Relaxed structures: I41/a SrAu2O4(110) on I-42d CuInS2(110)

2 cells of SrAu2O4(110) on 2 of CuInS2(110), with [1-11] along [1-11]; the film is strained by +0.9% and −4.0% in the plane and +1.9% along its normal. The learned potential PET-MAD placed the film on the substrate, for up to three pairs of terminations. DFT then relaxed up to 6 Å on each side of the interface, with the rest of the substrate held and the rest of the film rigid, and the same atoms of each slab alone.

The interface (36 Au, 24 Cu, 24 In, 72 O, 48 S and 18 Sr atoms), relaxed in r2SCAN+rVV10:
222
Lattice="6.7768 0 0 2.1414 12.7362 0 0 0 57.6" pbc="T T F"
S 1.046 3.769 7.151
S 5.505 10.137 7.151
S 5.702 0.843 7.275
S 3.384 7.211 7.275
In 1.35 5.997 7.884
In 5.809 12.365 7.884
Cu 5.923 2.984 7.951
Cu 3.605 9.352 7.951
Cu 2.058 3.312 9.133
Cu 6.517 9.68 9.133
S 4.342 3.916 9.22
S 2.024 10.284 9.22
In 0.067 0.03 9.3
In 4.526 6.399 9.3
S 2.329 0.976 9.44
S 6.788 7.344 9.44
S 1.138 4.064 11.126
S 5.597 10.432 11.126
Cu 3.407 -0.001 11.235
In 5.593 3.179 11.235
Cu 1.089 6.367 11.235
In 3.276 9.547 11.235
S 5.591 0.704 11.36
S 3.273 7.072 11.36
S 2.187 0.704 13.072
S 6.646 7.072 13.072
Cu 0 0 13.185
In 2.23 3.184 13.185
Cu 4.459 6.368 13.185
In 6.689 9.552 13.185
S 4.546 4.072 13.298
S 2.228 10.441 13.298
S 5.705 0.888 15.015
S 3.387 7.257 15.015
In 3.388 0 15.128
Cu 5.618 3.184 15.128
In 1.071 6.368 15.128
Cu 3.3 9.552 15.128
S 1.028 3.888 15.241
S 5.487 10.256 15.241
S 4.416 3.888 16.959
S 2.099 10.256 16.959
In 0 0 17.072
Cu 2.23 3.184 17.072
In 4.459 6.368 17.072
Cu 6.689 9.552 17.072
S 2.316 0.888 17.185
S 6.775 7.257 17.185
S 1.157 4.072 18.902
S 5.617 10.441 18.902
Cu 3.388 0 19.015
In 5.618 3.184 19.015
Cu 1.071 6.368 19.015
In 3.3 9.552 19.015
S 5.575 0.704 19.128
S 3.257 7.072 19.128
S 2.187 0.704 20.846
S 6.646 7.072 20.846
Cu 0 0 20.959
In 2.23 3.184 20.959
Cu 4.459 6.368 20.959
In 6.689 9.552 20.959
S 4.546 4.072 21.072
S 2.228 10.441 21.072
S 5.705 0.888 22.79
S 3.387 7.257 22.79
In 3.388 0 22.902
Cu 5.618 3.184 22.902
In 1.071 6.368 22.902
Cu 3.3 9.552 22.902
S 1.028 3.888 23.015
S 5.487 10.256 23.015
S 4.306 3.918 24.649
S 2.095 10.275 24.654
In 4.487 6.372 24.828
In 6.732 0.005 24.915
S 2.262 0.921 24.938
S 6.807 7.269 24.939
Cu 6.679 9.594 24.928
Cu 2.096 3.225 25.005
In 3.563 9.648 26.59
Cu 1.12 6.156 26.675
Cu 5.38 12.585 26.706
S 5.349 0.808 26.83
In 5.359 3.284 26.813
S 5.819 10.381 26.846
S 0.989 3.914 26.858
S 3.304 7.142 26.86
S 2.092 10.851 28.194
Cu 4.807 6.221 28.354
S 6.9 6.837 28.508
S 3.983 4.129 28.629
S 2.469 0.673 28.678
Cu 5.763 1.1 28.946
In 1.593 2.944 29.336
In 2.022 8.944 29.905
Au 3.258 11.953 29.891
Au 1.778 6.331 30.06
O 6.571 2.137 30.273
O 1.12 4.413 30.663
O 6.897 8.832 30.676
O 2.163 10.718 31.019
Sr 5.388 4.432 31.195
O 4.653 0.663 31.295
Sr 6.23 11 31.266
O 3.122 5.999 31.567
O 4.181 12.414 31.648
O 5.552 6.831 31.661
Au 6.353 1.318 32.102
Au 2.949 1.395 32.085
Au 3.877 7.718 32.211
Au 7.184 7.718 32.294
O 3.819 3.093 32.674
O 4.719 9.454 32.793
O 1.262 2.062 32.918
O 2.159 8.511 32.925
Sr 1.805 4.551 33.242
Sr 2.784 10.958 33.376
O 5.99 4.409 33.618
O 6.951 10.82 33.615
O 6.148 0.412 33.892
O 7.293 6.655 33.989
Au 4.863 2.976 34.4
Au 5.872 9.348 34.435
Au 6.429 12.572 34.414
Au 5.413 6.133 34.463
O 3.529 5.598 34.902
O 4.581 12.007 34.925
O 3.745 1.562 35.233
O 4.837 7.87 35.267
Sr 1.169 1.415 35.527
Sr 2.247 7.752 35.53
O 1.693 3.894 35.816
O 2.764 10.263 35.816
O 5.93 2.875 36.084
O 7.001 9.243 36.084
Au 3.391 4.594 36.637
Au 6.781 4.594 36.636
Au 4.461 10.962 36.637
Au 7.852 10.962 36.636
O 7.631 6.313 37.189
O 8.702 12.681 37.189
O 5.091 5.298 37.452
O 6.161 11.666 37.452
Sr 4.549 1.42 37.738
Sr 5.62 7.788 37.738
O 1.965 1.279 38.009
O 3.035 7.647 38.009
O 3.29 3.564 38.364
O 4.361 9.932 38.364
Au 1.429 3.003 38.863
Au 1.968 6.187 38.859
Au 2.5 9.371 38.863
Au 3.038 12.555 38.859
O 6.345 2.444 39.359
O 7.416 8.812 39.359
O 0.895 4.732 39.71
O 1.966 11.1 39.71
Sr 5.088 4.59 39.982
Sr 6.158 10.958 39.982
O 4.546 0.711 40.264
O 5.617 7.079 40.264
O 3.077 6.06 40.532
O 4.148 12.428 40.532
Au 2.857 1.41 41.084
Au 6.244 1.41 41.084
Au 3.928 7.778 41.084
Au 7.314 7.778 41.084
O 3.707 3.129 41.637
O 4.778 9.497 41.637
O 1.167 2.114 41.899
O 2.237 8.482 41.899
Sr 1.696 4.604 42.186
Sr 2.767 10.972 42.186
O 5.888 4.463 42.457
O 6.959 10.831 42.457
O 6.143 0.38 42.812
O 7.214 6.748 42.812
Au 4.821 3.003 43.307
Au 5.353 6.187 43.311
Au 5.892 9.371 43.307
Au 6.423 12.555 43.311
O 3.492 5.628 43.807
O 4.563 11.996 43.807
O 3.748 1.548 44.158
O 4.819 7.916 44.158
Sr 1.149 1.415 44.467
Sr 2.219 7.783 44.467
O 1.672 3.935 44.716
O 2.743 10.303 44.716
O 5.924 2.895 44.957
O 6.995 9.263 44.957
Au 6.748 4.624 45.536
Au 7.819 10.992 45.536
Au 3.37 4.622 45.558
Au 4.441 10.99 45.558
O 7.568 6.35 46.093
O 8.638 12.718 46.093
O 5.065 5.321 46.367
O 6.136 11.69 46.367
Sr 4.528 1.486 46.632
Sr 5.599 7.855 46.632
O 1.916 1.345 46.893
O 2.987 7.713 46.893
O 3.246 3.624 47.281
O 4.316 9.992 47.281
Au 1.343 3.066 47.74
Au 2.414 9.434 47.74
Au 1.924 6.266 47.754
Au 2.994 12.634 47.754
O 6.275 2.462 48.035
O 7.345 8.83 48.035
O 0.813 4.817 48.535
O 1.884 11.185 48.535
Sr 5.097 4.385 48.94
Sr 6.168 10.753 48.94
O 3.214 6.151 49.253
O 4.285 12.519 49.253
Au 3.141 1.328 49.81
Au 4.211 7.696 49.81
O 4.204 2.699 50.449
O 5.275 9.067 50.449

The strained slab of I41/a SrAu2O4(110) alone (36 Au, 72 O and 18 Sr atoms), relaxed in r2SCAN+rVV10:
126
Lattice="6.7768 0 0 2.1414 12.7362 0 0 0 33.6" pbc="T T F"
Au 0.657 0.138 6.752
Au 1.728 6.506 6.753
O 6.653 2.035 6.866
O 7.724 8.404 6.866
O 1.105 4.7 7.119
O 2.175 11.068 7.119
Sr 5.444 4.42 7.539
Sr 6.514 10.788 7.539
O 3.295 5.914 7.911
O 4.366 12.282 7.911
O 4.652 0.554 7.957
O 5.723 6.922 7.956
Au 2.934 1.311 8.581
Au 4.005 7.679 8.581
Au 6.288 1.393 8.753
Au 7.359 7.761 8.754
O 3.779 3.041 9.114
O 4.85 9.41 9.114
O 1.268 2.069 9.445
O 2.338 8.437 9.445
Sr 1.792 4.553 9.654
Sr 2.863 10.921 9.654
O 5.92 4.444 9.995
O 6.991 10.813 9.995
O 6.176 0.372 10.481
O 7.247 6.741 10.481
Au 4.838 2.983 10.832
Au 5.909 9.351 10.832
Au 5.377 6.168 10.874
Au 6.448 12.536 10.874
O 3.504 5.613 11.315
O 4.574 11.981 11.315
O 3.766 1.536 11.689
O 4.836 7.904 11.69
Sr 1.185 1.411 11.983
Sr 2.256 7.779 11.983
O 1.688 3.917 12.238
O 2.758 10.285 12.238
O 5.924 2.898 12.507
O 6.995 9.266 12.507
Au 3.385 4.617 13.059
Au 6.775 4.616 13.059
Au 4.456 10.985 13.059
Au 7.846 10.984 13.059
O 7.625 6.336 13.612
O 8.696 12.704 13.612
O 5.085 5.32 13.874
O 6.155 11.688 13.874
Sr 4.544 1.442 14.161
Sr 5.614 7.81 14.161
O 1.959 1.302 14.432
O 3.03 7.67 14.432
O 3.284 3.587 14.786
O 4.355 9.955 14.786
Au 1.423 3.025 15.286
Au 1.962 6.21 15.282
Au 2.494 9.393 15.286
Au 3.033 12.578 15.282
O 6.339 2.466 15.781
O 7.41 8.834 15.781
O 0.89 4.755 16.133
O 1.96 11.123 16.133
Sr 5.082 4.612 16.404
Sr 6.152 10.98 16.404
O 4.541 0.733 16.686
O 5.611 7.101 16.686
O 3.071 6.082 16.954
O 4.142 12.45 16.954
Au 2.851 1.432 17.506
Au 6.238 1.433 17.507
Au 3.922 7.8 17.506
Au 7.309 7.801 17.507
O 3.702 3.152 18.06
O 4.772 9.52 18.06
O 1.161 2.136 18.322
O 2.232 8.504 18.322
Sr 1.69 4.626 18.609
Sr 2.761 10.995 18.609
O 5.883 4.486 18.879
O 6.953 10.854 18.879
O 6.137 0.402 19.234
O 7.208 6.771 19.234
Au 4.815 3.026 19.73
Au 5.347 6.21 19.734
Au 5.886 9.394 19.73
Au 6.418 12.578 19.734
O 3.486 5.65 20.229
O 4.557 12.018 20.229
O 3.743 1.571 20.581
O 4.813 7.939 20.581
Sr 1.143 1.438 20.889
Sr 2.213 7.806 20.889
O 1.666 3.958 21.139
O 2.737 10.326 21.139
O 5.918 2.918 21.38
O 6.989 9.286 21.38
Au 3.364 4.645 21.981
Au 6.742 4.647 21.958
Au 4.435 11.013 21.981
Au 7.813 11.015 21.958
O 6.491 0.005 22.516
O 7.562 6.373 22.516
O 5.059 5.344 22.789
O 6.13 11.712 22.789
Sr 4.522 1.509 23.055
Sr 5.593 7.877 23.055
O 1.91 1.367 23.316
O 2.981 7.735 23.316
O 3.24 3.647 23.704
O 4.31 10.015 23.704
Au 1.338 3.088 24.162
Au 1.918 6.289 24.176
Au 2.408 9.457 24.162
Au 2.988 12.657 24.176
O 6.269 2.485 24.457
O 7.339 8.853 24.457
O 7.584 4.839 24.957
O 8.655 11.207 24.957
Sr 5.091 4.407 25.363
Sr 6.162 10.775 25.363
O 3.208 6.174 25.675
O 4.279 12.542 25.675
Au 3.135 1.35 26.233
Au 4.205 7.718 26.233
O 4.199 2.721 26.872
O 5.269 9.089 26.872
